Relaxed point defects in LiNb3O8 (P21/c)

Each is one defect in a periodic cell, named by the atoms that it adds and removes. Nearby atoms may have rearranged, and its site needn't be the most stable one. Unless it was free, the lattice is the bulk crystal's, which may come from another functional.

Rh in place of one Nb atom (Li8Nb23O64Rh, charge -2), loosely relaxed in r2SCAN:
96
Lattice="7.4916 -5.0249 0.0025 7.4916 5.0249 0.0025 2.9267 0 14.6363" pbc="T T T"
O 2.442 -0.477 0.597
O 9.947 -0.491 0.581
O 6.174 -2.147 0.675
O 6.181 2.887 0.675
Nb 5.305 1.249 1.099
Nb 12.676 1.295 1.122
Li 8.911 -3.791 1.249
Li 8.988 1.245 1.238
O 7.108 0.336 1.414
O 14.567 0.343 1.444
O 3.577 2.111 1.419
O 11.038 2.141 1.447
O 8.577 -2.054 2.257
O 4.746 -0.386 2.257
O 12.214 -0.393 2.276
O 8.57 2.961 2.274
Nb 6.893 -1.296 2.4
Nb 6.897 3.764 2.41
Nb 10.543 -1.36 2.496
Nb 2.963 -1.138 2.558
O 5.834 -2.926 3.125
O 9.574 0.355 3.144
O 5.862 2.091 3.127
O 2.098 0.375 3.194
O 10.602 -2.159 4.141
O 6.871 -0.416 4.151
O 14.348 -0.428 4.194
O 10.617 2.884 4.169
Nb 9.687 1.211 4.807
Nb 5.79 1.22 4.937
Nb 13.357 1.263 4.94
Rh 9.772 -3.765 4.985
O 7.916 -2.902 5.043
O 4.113 0.451 5.027
O 11.642 0.493 5.021
O 8.004 2.123 5.045
O 5.611 -2.143 5.888
O 9.185 -0.375 5.878
O 5.604 2.848 5.865
O 9.106 4.656 5.909
Li 3.726 -1.257 6.081
Li 11.261 -1.277 6.074
Nb 7.51 -1.317 6.176
Nb 7.49 3.796 6.201
O 6.553 0.343 6.59
O 13.977 0.35 6.657
O 10.254 2.034 6.736
O 10.191 -2.968 6.768
O 7.672 -2.01 7.92
O 7.672 3.009 7.926
O 3.881 -0.385 8.003
O 11.38 -0.389 8.004
Nb 10.488 -3.766 8.391
Nb 10.494 1.249 8.38
Li 6.681 1.271 8.416
Li 14.17 1.279 8.471
O 8.774 -4.633 8.799
O 12.299 -2.873 8.758
O 8.779 0.391 8.773
O 12.3 2.149 8.763
O 9.942 -2.128 9.605
O 6.28 -0.453 9.595
O 13.77 -0.456 9.606
O 9.946 2.887 9.599
Nb 4.616 -1.239 9.72
Nb 12.109 -1.241 9.729
Nb 8.257 3.797 9.747
Nb 8.254 -1.217 9.767
O 7.306 -2.861 10.502
O 3.569 0.387 10.475
O 11.058 0.391 10.47
O 7.3 2.155 10.501
O 12.058 -2.127 11.487
O 8.318 -0.351 11.458
O 15.799 -0.359 11.46
O 12.058 2.907 11.49
Nb 11.007 -3.758 12.238
Nb 7.363 1.298 12.187
Nb 11.007 1.275 12.228
Nb 14.861 1.275 12.189
O 9.343 -2.973 12.357
O 5.684 0.375 12.37
O 13.166 0.38 12.359
O 9.341 2.057 12.355
O 6.842 -2.122 13.178
O 14.337 -2.123 13.185
O 3.329 -0.368 13.198
O 10.814 -0.361 13.192
Li 8.945 -1.237 13.481
Li 8.941 3.809 13.49
Nb 5.141 -1.27 13.579
Nb 12.62 -1.261 13.573
O 11.732 -2.9 13.956
O 7.972 0.496 14.033
O 15.437 0.51 14.04
O 11.734 2.124 13.957

Rh in place of one Nb atom (Li8Nb23O64Rh, charge +2, atomic moments summing to 1.8 μB), loosely relaxed in r2SCAN:
96
Lattice="7.4916 -5.0249 0.0025 7.4916 5.0249 0.0025 2.9267 0 14.6363" pbc="T T T"
O 2.459 -0.484 0.594
O 9.936 -0.493 0.631
O 6.178 -2.134 0.717
O 6.188 2.901 0.683
Li 8.927 -3.778 1.15
Nb 12.749 1.243 1.066
Nb 5.306 1.257 1.058
Li 8.947 1.232 1.174
O 14.573 0.377 1.448
O 7.091 0.355 1.488
O 3.581 2.113 1.454
O 11.053 2.137 1.471
O 8.577 -2.068 2.308
O 4.741 -0.362 2.294
O 12.214 -0.369 2.285
O 8.566 2.966 2.29
Nb 6.907 -1.307 2.403
Nb 3.056 -1.247 2.388
Nb 6.913 3.763 2.377
Nb 10.563 -1.345 2.477
O 5.833 2.141 3.142
O 5.842 -2.9 3.197
O 9.563 0.318 3.229
O 2.083 0.358 3.187
O 10.583 2.907 4.142
O 10.622 -2.165 4.18
O 6.849 -0.413 4.243
O 14.334 -0.409 4.194
Nb 9.692 1.339 4.792
Nb 9.642 -3.822 4.884
Nb 13.302 1.162 4.901
Nb 5.787 1.284 4.86
O 7.958 -2.902 5.083
O 4.141 0.464 5.071
O 11.599 0.458 5.069
O 7.931 2.087 5.086
O 9.015 -0.461 5.842
O 5.643 -2.144 5.885
O 5.623 2.83 5.932
O 9.144 4.615 5.886
Rh 7.314 -1.243 6.066
Li 11.296 -1.336 6.178
Li 3.716 -1.242 6.175
Nb 7.436 3.763 6.291
O 10.227 -3.002 6.741
O 6.549 0.333 6.684
O 14.02 0.374 6.657
O 10.21 1.954 6.708
O 7.651 -1.933 7.7
O 7.688 2.981 7.936
O 3.904 -0.389 7.997
O 11.385 -0.399 8.002
Nb 10.493 -3.772 8.404
Nb 10.497 1.223 8.404
Li 14.135 1.224 8.532
Li 6.712 1.277 8.573
O 8.768 0.359 8.732
O 12.3 2.147 8.724
O 8.768 -4.645 8.758
O 12.298 -2.879 8.762
O 6.34 -0.511 9.537
O 9.915 -2.144 9.578
O 13.798 -0.479 9.618
O 9.959 2.877 9.599
Nb 4.635 -1.253 9.701
Nb 12.128 -1.252 9.734
Nb 8.295 3.826 9.808
Nb 8.284 -1.157 9.865
O 7.297 -2.862 10.415
O 3.585 0.379 10.457
O 11.054 0.389 10.453
O 7.309 2.155 10.485
O 12.06 -2.119 11.496
O 8.381 -0.337 11.505
O 15.841 -0.344 11.49
O 12.077 2.904 11.478
Nb 14.838 1.327 12.126
Nb 11.001 -3.742 12.212
Nb 11.002 1.285 12.213
Nb 7.346 1.375 12.2
O 9.327 -2.972 12.333
O 5.713 0.374 12.34
O 13.184 0.379 12.354
O 9.338 2.067 12.358
O 6.859 -2.122 13.165
O 14.342 -2.1 13.213
O 3.351 -0.347 13.197
O 10.822 -0.337 13.212
Li 8.959 -1.235 13.445
Li 8.971 3.83 13.425
Nb 5.135 -1.258 13.532
Nb 12.597 -1.232 13.587
O 11.734 -2.884 13.945
O 11.746 2.14 13.937
O 7.97 0.488 14.045
O 15.435 0.514 14.037

Rh in place of one Nb atom (Li8Nb23O64Rh, charge +4), loosely relaxed in r2SCAN:
96
Lattice="7.4916 -5.0249 0.0025 7.4916 5.0249 0.0025 2.9267 0 14.6363" pbc="T T T"
O 2.438 -0.483 0.58
O 9.917 -0.506 0.636
O 6.163 -2.138 0.737
O 6.175 2.898 0.688
Li 8.92 -3.769 1.145
Nb 5.29 1.247 1.051
Nb 12.739 1.231 1.055
Li 8.926 1.233 1.151
O 7.075 0.369 1.502
O 14.565 0.392 1.468
O 3.575 2.115 1.487
O 11.047 2.132 1.482
O 8.555 -2.065 2.317
Nb 3.038 -1.244 2.332
O 4.722 -0.359 2.298
O 12.207 -0.365 2.294
O 8.55 2.961 2.3
Nb 6.893 -1.297 2.403
Nb 6.9 3.761 2.356
Nb 10.542 -1.328 2.461
O 5.83 -2.883 3.25
O 9.564 0.33 3.233
O 2.069 0.365 3.18
O 5.819 2.14 3.172
O 10.549 2.924 4.142
O 10.548 -2.134 4.205
O 14.325 -0.437 4.207
O 6.82 -0.435 4.269
Nb 9.73 1.357 4.781
Nb 9.683 -3.846 4.863
Nb 13.31 1.113 4.882
Nb 5.801 1.287 4.862
O 7.934 -2.873 5.13
O 11.592 0.445 5.082
O 4.111 0.501 5.09
O 7.912 1.992 5.177
O 8.939 -0.495 5.834
O 5.68 -2.144 5.932
O 9.119 4.614 5.868
O 5.629 2.823 5.954
Rh 7.339 -1.272 6.095
Li 3.698 -1.257 6.19
Li 11.29 -1.339 6.196
Nb 7.43 3.759 6.321
O 6.531 0.248 6.698
O 14.028 0.4 6.669
O 10.228 1.948 6.702
O 10.146 -2.973 6.762
O 7.71 -1.943 7.705
O 3.909 -0.386 7.984
O 11.402 -0.406 7.999
O 7.711 2.981 7.951
Nb 10.484 -3.782 8.426
Nb 10.497 1.204 8.401
Li 14.142 1.203 8.577
Li 6.721 1.291 8.618
O 12.302 -2.884 8.739
O 8.771 0.325 8.71
O 12.316 2.145 8.692
O 8.782 -4.665 8.77
O 6.37 -0.537 9.462
O 9.943 -2.156 9.6
O 13.823 -0.491 9.624
O 9.988 2.865 9.596
Nb 4.642 -1.273 9.693
Nb 12.148 -1.257 9.735
Nb 8.319 3.803 9.84
Nb 8.308 -1.184 9.886
O 7.296 -2.866 10.403
O 3.603 0.37 10.434
O 11.064 0.389 10.431
O 7.315 2.138 10.47
O 12.078 -2.132 11.488
O 15.855 -0.351 11.504
O 8.387 -0.34 11.507
O 12.096 2.896 11.461
Nb 14.829 1.317 12.121
Nb 10.994 -3.746 12.199
Nb 11 1.276 12.207
Nb 7.344 1.372 12.199
O 9.321 -2.98 12.32
O 5.722 0.353 12.31
O 13.184 0.364 12.347
O 9.336 2.058 12.346
O 6.86 -2.135 13.165
O 14.343 -2.112 13.218
O 3.353 -0.357 13.169
O 10.821 -0.351 13.192
Li 8.958 -1.247 13.438
Li 8.978 3.818 13.417
Nb 5.138 -1.265 13.502
Nb 12.597 -1.246 13.576
O 11.731 -2.895 13.929
O 11.742 2.135 13.915
O 7.962 0.478 14.044
O 15.428 0.507 14.033

Rh in place of one Nb atom (Li8Nb23O64Rh, charge -1, atomic moments summing to 1 μB), loosely relaxed in r2SCAN:
96
Lattice="7.4916 -5.0249 0.0025 7.4916 5.0249 0.0025 2.9267 0 14.6363" pbc="T T T"
O 2.444 -0.48 0.61
O 9.948 -0.502 0.596
O 6.168 -2.138 0.683
O 6.17 2.889 0.678
Nb 5.308 1.245 1.082
Nb 12.682 1.292 1.11
Li 8.898 -3.786 1.237
Li 9 1.25 1.24
O 7.102 0.348 1.422
O 14.559 0.351 1.444
O 3.575 2.107 1.437
O 11.041 2.154 1.468
O 8.574 -2.054 2.271
O 4.743 -0.38 2.276
O 12.208 -0.39 2.281
O 8.568 2.971 2.284
Nb 6.895 -1.29 2.398
Nb 6.897 3.765 2.401
Nb 10.547 -1.362 2.482
Nb 2.983 -1.155 2.549
O 5.851 -2.923 3.135
O 5.849 2.098 3.143
O 9.58 0.345 3.152
O 2.083 0.386 3.2
O 10.584 -2.182 4.156
O 6.863 -0.416 4.157
O 14.342 -0.433 4.187
O 10.616 2.878 4.168
Nb 9.675 1.209 4.812
Nb 5.79 1.221 4.917
Nb 13.337 1.233 4.912
Rh 9.753 -3.778 4.976
O 7.977 -2.948 5.049
O 4.094 0.451 5.03
O 11.638 0.469 5.024
O 7.991 2.118 5.04
O 5.645 -2.166 5.87
O 9.171 -0.382 5.871
O 5.617 2.841 5.875
O 9.121 4.667 5.889
Li 3.748 -1.278 6.091
Li 11.263 -1.278 6.09
Nb 7.493 -1.295 6.209
Nb 7.472 3.783 6.209
O 6.545 0.344 6.597
O 14.011 0.359 6.643
O 10.193 -2.967 6.742
O 10.252 2.028 6.723
O 7.676 -2.017 7.916
O 7.677 3.009 7.913
O 3.885 -0.378 7.998
O 11.382 -0.384 8.001
Nb 10.487 -3.769 8.389
Li 6.675 1.274 8.427
Nb 10.492 1.25 8.378
Li 14.164 1.278 8.476
O 12.29 -2.869 8.748
O 8.776 -4.633 8.782
O 8.777 0.389 8.764
O 12.296 2.156 8.756
O 9.939 -2.132 9.599
O 6.287 -0.458 9.591
O 13.775 -0.46 9.597
O 9.942 2.889 9.595
Nb 4.619 -1.238 9.724
Nb 12.109 -1.239 9.73
Nb 8.263 -1.203 9.785
Nb 8.262 3.808 9.763
O 7.301 -2.856 10.497
O 3.567 0.392 10.466
O 11.057 0.393 10.467
O 7.295 2.16 10.491
O 12.06 -2.124 11.486
O 15.806 -0.352 11.462
O 8.327 -0.345 11.466
O 12.059 2.91 11.49
Nb 11.005 -3.755 12.232
Nb 7.356 1.314 12.18
Nb 11.005 1.278 12.226
Nb 14.853 1.292 12.183
O 9.339 -2.974 12.358
O 5.688 0.377 12.368
O 13.171 0.38 12.359
O 9.337 2.057 12.357
O 6.844 -2.12 13.186
O 14.338 -2.121 13.192
O 3.332 -0.362 13.199
O 10.817 -0.355 13.197
Li 8.95 -1.239 13.479
Li 8.946 3.812 13.488
Nb 5.139 -1.262 13.581
Nb 12.616 -1.257 13.573
O 11.732 -2.895 13.954
O 7.967 0.492 14.036
O 15.432 0.511 14.046
O 11.735 2.13 13.955

Rh in place of one Nb atom (Li8Nb23O64Rh, charge +1, atomic moments summing to 2.7 μB), loosely relaxed in r2SCAN:
96
Lattice="7.4916 -5.0249 0.0025 7.4916 5.0249 0.0025 2.9267 0 14.6363" pbc="T T T"
O 2.469 -0.497 0.607
O 9.938 -0.499 0.614
O 6.184 -2.134 0.705
O 6.179 2.887 0.698
Nb 5.281 1.247 1.079
Nb 12.757 1.247 1.065
Li 8.964 -3.805 1.188
Li 8.953 1.231 1.19
O 14.576 0.365 1.444
O 7.088 0.351 1.489
O 3.571 2.122 1.456
O 11.059 2.132 1.454
O 8.574 -2.067 2.306
O 4.736 -0.376 2.306
O 12.219 -0.373 2.28
O 8.573 2.975 2.291
Nb 6.902 -1.305 2.405
Nb 6.91 3.758 2.394
Nb 3.063 -1.313 2.488
Nb 10.555 -1.316 2.477
O 5.839 -2.908 3.181
O 9.575 0.34 3.181
O 2.081 0.353 3.178
O 5.843 2.124 3.156
O 10.615 -2.157 4.171
O 6.862 -0.429 4.245
O 14.331 -0.398 4.189
O 10.586 2.855 4.168
Nb 9.637 -3.813 4.863
Nb 9.628 1.179 4.871
Nb 13.284 1.196 4.917
Nb 5.781 1.268 4.889
O 7.96 -2.887 5.087
O 11.601 0.444 5.071
O 4.124 0.461 5.052
O 7.945 2.102 5.074
O 5.628 -2.154 5.907
O 9.054 -0.4 5.89
O 5.612 2.837 5.925
O 9.134 4.635 5.879
Li 3.731 -1.279 6.139
Rh 7.337 -1.24 6.074
Li 11.235 -1.312 6.17
Nb 7.436 3.768 6.267
O 14.016 0.373 6.649
O 10.239 -3.006 6.727
O 6.546 0.343 6.655
O 10.243 2.013 6.72
O 7.66 -1.934 7.72
O 7.678 2.994 7.924
O 3.896 -0.387 7.997
O 11.382 -0.386 8.003
Nb 10.496 -3.773 8.392
Nb 10.497 1.248 8.391
Li 6.702 1.27 8.507
Li 14.142 1.26 8.489
O 8.767 0.396 8.749
O 12.3 2.149 8.739
O 8.77 -4.639 8.753
O 12.295 -2.872 8.758
O 6.324 -0.494 9.535
O 9.912 -2.138 9.568
O 13.792 -0.472 9.608
O 9.953 2.89 9.598
Nb 4.63 -1.248 9.71
Nb 12.12 -1.24 9.729
Nb 8.277 -1.15 9.815
Nb 8.286 3.832 9.797
O 7.296 -2.858 10.418
O 3.583 0.386 10.457
O 11.058 0.393 10.461
O 7.306 2.162 10.487
O 12.058 -2.119 11.489
O 8.366 -0.342 11.477
O 15.838 -0.34 11.477
O 12.076 2.905 11.475
Nb 14.842 1.339 12.126
Nb 11.008 -3.747 12.216
Nb 11.014 1.289 12.216
Nb 7.357 1.355 12.187
O 9.333 -2.977 12.336
O 5.714 0.375 12.351
O 13.192 0.379 12.352
O 9.342 2.061 12.361
O 6.866 -2.12 13.167
O 14.346 -2.11 13.203
O 3.352 -0.351 13.199
O 10.829 -0.341 13.205
Li 8.967 3.815 13.45
Li 8.966 -1.234 13.452
Nb 5.145 -1.248 13.569
Nb 12.607 -1.242 13.572
O 11.74 -2.889 13.945
O 11.753 2.137 13.943
O 7.975 0.488 14.049
O 15.445 0.508 14.034

Rh in place of one Nb atom (Li8Nb23O64Rh, charge +3, atomic moments summing to 0.9 μB), loosely relaxed in r2SCAN:
96
Lattice="7.4916 -5.0249 0.0025 7.4916 5.0249 0.0025 2.9267 0 14.6363" pbc="T T T"
O 2.447 -0.468 0.582
O 9.934 -0.495 0.637
O 6.172 -2.134 0.73
O 6.193 2.908 0.666
Nb 5.305 1.263 1.047
Li 8.916 -3.76 1.136
Nb 12.732 1.239 1.061
Li 8.949 1.238 1.163
O 7.091 0.37 1.496
O 14.57 0.399 1.46
O 3.585 2.121 1.47
O 11.053 2.151 1.477
O 8.571 -2.062 2.309
Nb 3.049 -1.209 2.337
O 12.215 -0.362 2.288
O 4.743 -0.349 2.292
O 8.566 2.966 2.294
Nb 6.915 3.763 2.34
Nb 6.905 -1.298 2.387
Nb 10.554 -1.333 2.473
O 5.826 2.153 3.138
O 5.83 -2.881 3.234
O 9.573 0.334 3.232
O 2.085 0.367 3.188
O 10.574 2.941 4.134
O 10.584 -2.141 4.199
O 14.335 -0.44 4.192
O 6.83 -0.437 4.262
Nb 5.789 1.298 4.841
Nb 9.735 1.385 4.768
Nb 9.657 -3.823 4.886
Nb 13.314 1.101 4.868
O 7.933 -2.929 5.081
O 4.142 0.475 5.081
O 11.592 0.452 5.067
O 7.92 2.01 5.149
O 5.646 -2.14 5.915
O 8.95 -0.464 5.859
O 5.627 2.829 5.933
O 9.133 4.608 5.877
Rh 7.319 -1.287 6.05
Li 11.316 -1.339 6.199
Li 3.676 -1.226 6.192
Nb 7.436 3.752 6.312
O 10.205 -2.987 6.744
O 6.532 0.312 6.702
O 14.015 0.38 6.656
O 10.215 1.945 6.702
O 7.682 -1.945 7.69
O 7.695 2.975 7.947
O 3.919 -0.378 7.992
O 11.394 -0.4 8.004
Nb 10.497 -3.77 8.41
Nb 10.498 1.218 8.4
Li 14.129 1.2 8.555
Li 6.715 1.281 8.612
O 8.766 0.336 8.722
O 12.31 2.151 8.704
O 8.779 -4.654 8.756
O 12.303 -2.877 8.762
O 6.357 -0.524 9.525
O 9.924 -2.148 9.587
O 13.813 -0.486 9.623
O 9.973 2.872 9.596
Nb 4.644 -1.254 9.696
Nb 12.138 -1.252 9.736
Nb 8.31 3.825 9.822
Nb 8.294 -1.164 9.89
O 7.298 -2.866 10.407
O 3.591 0.376 10.449
O 11.056 0.394 10.442
O 7.316 2.155 10.484
O 12.066 -2.117 11.498
O 8.392 -0.334 11.519
O 15.851 -0.343 11.498
O 12.086 2.905 11.474
Nb 14.834 1.325 12.12
Nb 10.998 -3.736 12.204
Nb 10.999 1.282 12.209
Nb 7.345 1.382 12.2
O 9.322 -2.972 12.329
O 5.717 0.372 12.327
O 13.184 0.375 12.351
O 9.338 2.068 12.355
O 6.862 -2.125 13.164
O 14.343 -2.102 13.22
O 3.353 -0.345 13.188
O 10.822 -0.335 13.212
Li 8.961 -1.238 13.442
Li 8.977 3.834 13.411
Nb 5.134 -1.26 13.506
Nb 12.595 -1.233 13.586
O 11.731 -2.882 13.94
O 11.746 2.144 13.928
O 7.967 0.483 14.046
O 15.429 0.514 14.036

Rh in place of one Nb atom (Li8Nb23O64Rh, atomic moments summing to 1.9 μB), loosely relaxed in r2SCAN:
96
Lattice="7.4916 -5.0249 0.0025 7.4916 5.0249 0.0025 2.9267 0 14.6363" pbc="T T T"
O 2.432 -0.473 0.627
O 9.95 -0.502 0.601
O 6.161 -2.131 0.687
O 6.164 2.893 0.682
Nb 5.292 1.25 1.072
Nb 12.768 1.258 1.084
Li 8.93 -3.775 1.19
Li 8.958 1.229 1.202
O 7.082 0.353 1.431
O 14.572 0.356 1.447
O 3.56 2.105 1.463
O 11.061 2.142 1.482
O 8.571 -2.056 2.265
O 4.726 -0.375 2.286
O 12.216 -0.384 2.285
O 8.573 2.996 2.296
Nb 6.904 -1.283 2.416
Nb 6.886 3.745 2.414
Nb 3.053 -1.296 2.491
Nb 10.543 -1.333 2.477
O 5.861 -2.912 3.149
O 9.577 0.356 3.158
O 5.849 2.109 3.152
O 2.106 0.399 3.268
O 10.56 -2.176 4.155
O 6.861 -0.399 4.165
O 14.348 -0.417 4.179
O 10.609 2.884 4.174
Nb 9.646 1.193 4.843
Rh 9.74 -3.803 4.92
Nb 5.791 1.232 4.924
Nb 13.32 1.216 4.909
O 4.101 0.454 5.037
O 11.631 0.465 5.02
O 7.982 2.128 5.044
O 8.01 -2.941 5.051
O 5.651 -2.169 5.866
O 9.167 -0.39 5.874
O 5.618 2.856 5.876
O 9.133 4.657 5.865
Li 3.749 -1.286 6.115
Li 11.238 -1.282 6.111
Nb 7.458 -1.289 6.221
Nb 7.454 3.787 6.234
O 6.548 0.355 6.613
O 14.007 0.363 6.649
O 10.197 -3.013 6.686
O 10.252 2.026 6.721
O 7.68 -2.019 7.912
O 7.685 3.01 7.914
O 3.887 -0.379 7.999
O 11.379 -0.381 8.001
Nb 10.489 -3.778 8.377
Nb 10.498 1.259 8.385
Li 6.674 1.287 8.471
Li 14.164 1.288 8.501
O 12.281 -2.868 8.734
O 8.779 -4.638 8.768
O 8.78 0.392 8.766
O 12.296 2.163 8.756
O 9.934 -2.143 9.584
O 6.293 -0.459 9.595
O 13.78 -0.465 9.599
O 9.943 2.89 9.603
Nb 4.625 -1.236 9.735
Nb 12.111 -1.238 9.724
Nb 8.273 -1.191 9.783
Nb 8.27 3.819 9.784
O 7.288 -2.858 10.481
O 3.562 0.396 10.454
O 11.061 0.392 10.467
O 7.291 2.158 10.479
O 12.058 -2.123 11.482
O 8.331 -0.351 11.473
O 15.813 -0.347 11.472
O 12.064 2.911 11.497
Nb 10.999 -3.748 12.219
Nb 7.351 1.314 12.166
Nb 11.006 1.28 12.224
Nb 14.842 1.321 12.166
O 9.33 -2.972 12.352
O 5.686 0.375 12.363
O 13.178 0.38 12.363
O 9.333 2.049 12.354
O 6.839 -2.121 13.2
O 14.339 -2.127 13.191
O 3.331 -0.354 13.197
O 10.823 -0.351 13.201
Li 8.952 -1.225 13.456
Li 8.947 3.804 13.451
Nb 12.62 -1.255 13.567
Nb 5.128 -1.248 13.586
O 11.729 -2.89 13.943
O 7.954 0.491 14.04
O 15.443 0.503 14.047
O 11.734 2.138 13.959

Rh in place of one Nb atom (Li8Nb23O64Rh, charge -4), loosely relaxed in r2SCAN:
96
Lattice="7.4916 -5.0249 0.0025 7.4916 5.0249 0.0025 2.9267 0 14.6363" pbc="T T T"
O 2.444 -0.482 0.586
O 9.949 -0.49 0.583
O 6.181 -2.144 0.652
O 6.172 2.906 0.678
Nb 12.805 1.228 1.103
Nb 5.256 1.3 1.121
Li 8.964 -3.808 1.233
Li 8.96 1.227 1.211
O 7.099 0.357 1.409
O 3.549 2.133 1.442
O 14.581 0.336 1.452
O 11.086 2.116 1.454
O 8.565 -2.072 2.267
O 4.739 -0.385 2.26
O 12.237 -0.397 2.297
O 8.58 2.959 2.276
Nb 6.89 -1.274 2.363
Nb 3.051 -1.329 2.501
Nb 10.505 -1.238 2.469
Nb 6.889 3.707 2.474
O 5.865 -2.899 3.149
O 5.864 2.101 3.139
O 2.1 0.35 3.162
O 9.59 0.366 3.154
O 10.582 -2.144 4.134
O 6.87 -0.386 4.127
O 14.361 -0.401 4.176
O 10.618 2.898 4.163
Nb 9.659 -3.795 4.858
Nb 9.65 1.134 4.959
Nb 13.299 1.329 4.984
O 7.97 2.152 5.033
O 7.978 -2.949 5.085
O 4.131 0.474 5.065
O 11.634 0.477 5.066
Nb 5.862 1.169 5.057
O 5.456 -2.14 5.924
O 9.138 -0.363 5.897
O 5.603 2.894 5.857
O 9.141 4.628 5.877
Rh 7.32 -1.251 6.003
Li 11.24 -1.28 6.114
Li 3.689 -1.248 6.134
Nb 7.433 3.767 6.211
O 14.023 0.384 6.641
O 10.258 -2.993 6.73
O 6.519 0.459 6.704
O 10.213 2.084 6.752
O 7.634 -2.014 7.862
O 7.653 3.04 7.918
O 3.883 -0.362 8.017
O 11.392 -0.356 8.01
Nb 10.475 -3.75 8.408
Nb 10.483 1.281 8.418
Li 14.142 1.31 8.412
Li 6.705 1.276 8.491
O 8.79 -4.612 8.79
O 12.32 -2.859 8.767
O 8.781 0.442 8.769
O 12.307 2.184 8.777
Nb 8.184 -1.29 9.493
O 9.973 -2.101 9.575
O 6.256 -0.404 9.621
O 13.765 -0.432 9.603
O 9.936 2.921 9.595
Nb 4.601 -1.213 9.742
Nb 12.09 -1.233 9.725
Nb 8.22 3.812 9.796
O 7.316 -2.84 10.5
O 3.561 0.422 10.484
O 11.059 0.423 10.467
O 7.316 2.184 10.523
O 8.302 -0.359 11.42
O 12.053 -2.094 11.505
O 15.83 -0.342 11.493
O 12.051 2.922 11.503
Nb 7.442 1.14 12.132
Nb 14.878 1.309 12.166
Nb 11.021 -3.746 12.277
Nb 11.008 1.25 12.259
O 9.341 -2.961 12.368
O 5.654 0.387 12.377
O 13.159 0.396 12.368
O 9.348 2.068 12.371
O 6.839 -2.116 13.205
O 14.353 -2.122 13.197
O 3.299 -0.363 13.211
O 10.801 -0.364 13.199
Li 8.963 -1.243 13.442
Li 8.906 3.764 13.44
Nb 12.714 -1.281 13.526
Nb 5.136 -1.26 13.566
O 11.732 -2.887 13.967
O 11.728 2.127 13.973
O 7.962 0.515 14.055
O 15.455 0.495 14.055

Rh in place of one Nb atom (Li8Nb23O64Rh, charge -3, atomic moments summing to 1 μB), loosely relaxed in r2SCAN:
96
Lattice="7.4916 -5.0249 0.0025 7.4916 5.0249 0.0025 2.9267 0 14.6363" pbc="T T T"
O 2.453 -0.487 0.587
O 9.962 -0.501 0.592
O 6.188 -2.15 0.665
O 6.175 2.892 0.687
Nb 12.814 1.229 1.094
Nb 5.259 1.281 1.103
Li 8.964 -3.815 1.227
Li 8.965 1.213 1.203
O 7.091 0.349 1.422
O 11.087 2.113 1.449
O 14.582 0.323 1.451
O 3.558 2.126 1.454
O 8.572 -2.07 2.276
O 4.738 -0.389 2.268
O 12.236 -0.397 2.295
O 8.589 2.954 2.278
Nb 6.896 -1.277 2.392
Nb 3.064 -1.347 2.5
Nb 10.523 -1.259 2.489
Nb 6.898 3.698 2.47
O 5.865 -2.909 3.147
O 5.867 2.099 3.147
O 2.086 0.34 3.155
O 9.601 0.355 3.158
O 6.878 -0.393 4.149
O 10.604 -2.15 4.154
O 14.358 -0.405 4.18
O 10.634 2.885 4.161
Nb 9.649 -3.817 4.844
Nb 9.631 1.129 4.957
Nb 5.839 1.191 5.042
Nb 13.286 1.291 4.968
O 7.977 2.166 5.029
O 7.988 -2.959 5.081
O 4.122 0.462 5.058
O 11.622 0.459 5.067
O 5.495 -2.171 5.92
O 9.126 -0.365 5.891
O 5.606 2.893 5.877
O 9.151 4.63 5.893
Rh 7.324 -1.265 6.001
Li 3.722 -1.252 6.135
Li 11.234 -1.287 6.131
Nb 7.441 3.766 6.228
O 14.024 0.374 6.641
O 10.269 -2.994 6.727
O 6.522 0.445 6.667
O 10.229 2.068 6.749
O 7.658 -1.998 7.856
O 7.657 3.024 7.921
O 3.878 -0.368 8.016
O 11.397 -0.365 8.006
Nb 10.469 -3.755 8.397
Nb 10.492 1.271 8.415
Li 14.136 1.297 8.422
Li 6.699 1.264 8.459
O 8.772 -4.629 8.772
O 12.313 -2.869 8.757
O 8.79 0.436 8.765
O 12.307 2.179 8.773
Nb 8.196 -1.293 9.493
O 9.975 -2.119 9.583
O 6.26 -0.412 9.612
O 13.77 -0.444 9.6
O 9.935 2.915 9.601
Nb 4.609 -1.217 9.738
Nb 12.099 -1.246 9.721
Nb 8.236 3.818 9.806
O 7.307 -2.854 10.49
O 3.558 0.413 10.481
O 11.072 0.411 10.465
O 7.298 2.183 10.501
O 8.301 -0.352 11.407
O 12.066 -2.106 11.501
O 15.828 -0.345 11.489
O 12.056 2.914 11.5
Nb 7.434 1.152 12.109
Nb 11.01 1.249 12.247
Nb 14.864 1.334 12.17
Nb 11.018 -3.741 12.257
O 9.34 -2.965 12.364
O 5.665 0.381 12.372
O 13.182 0.385 12.374
O 9.348 2.056 12.365
O 6.844 -2.109 13.193
O 14.359 -2.134 13.197
O 3.309 -0.358 13.207
O 10.823 -0.366 13.197
Li 8.975 -1.23 13.448
Li 8.905 3.762 13.447
Nb 12.717 -1.291 13.541
Nb 5.122 -1.256 13.568
O 11.736 -2.894 13.961
O 7.965 0.504 14.046
O 11.737 2.123 13.967
O 15.458 0.494 14.051
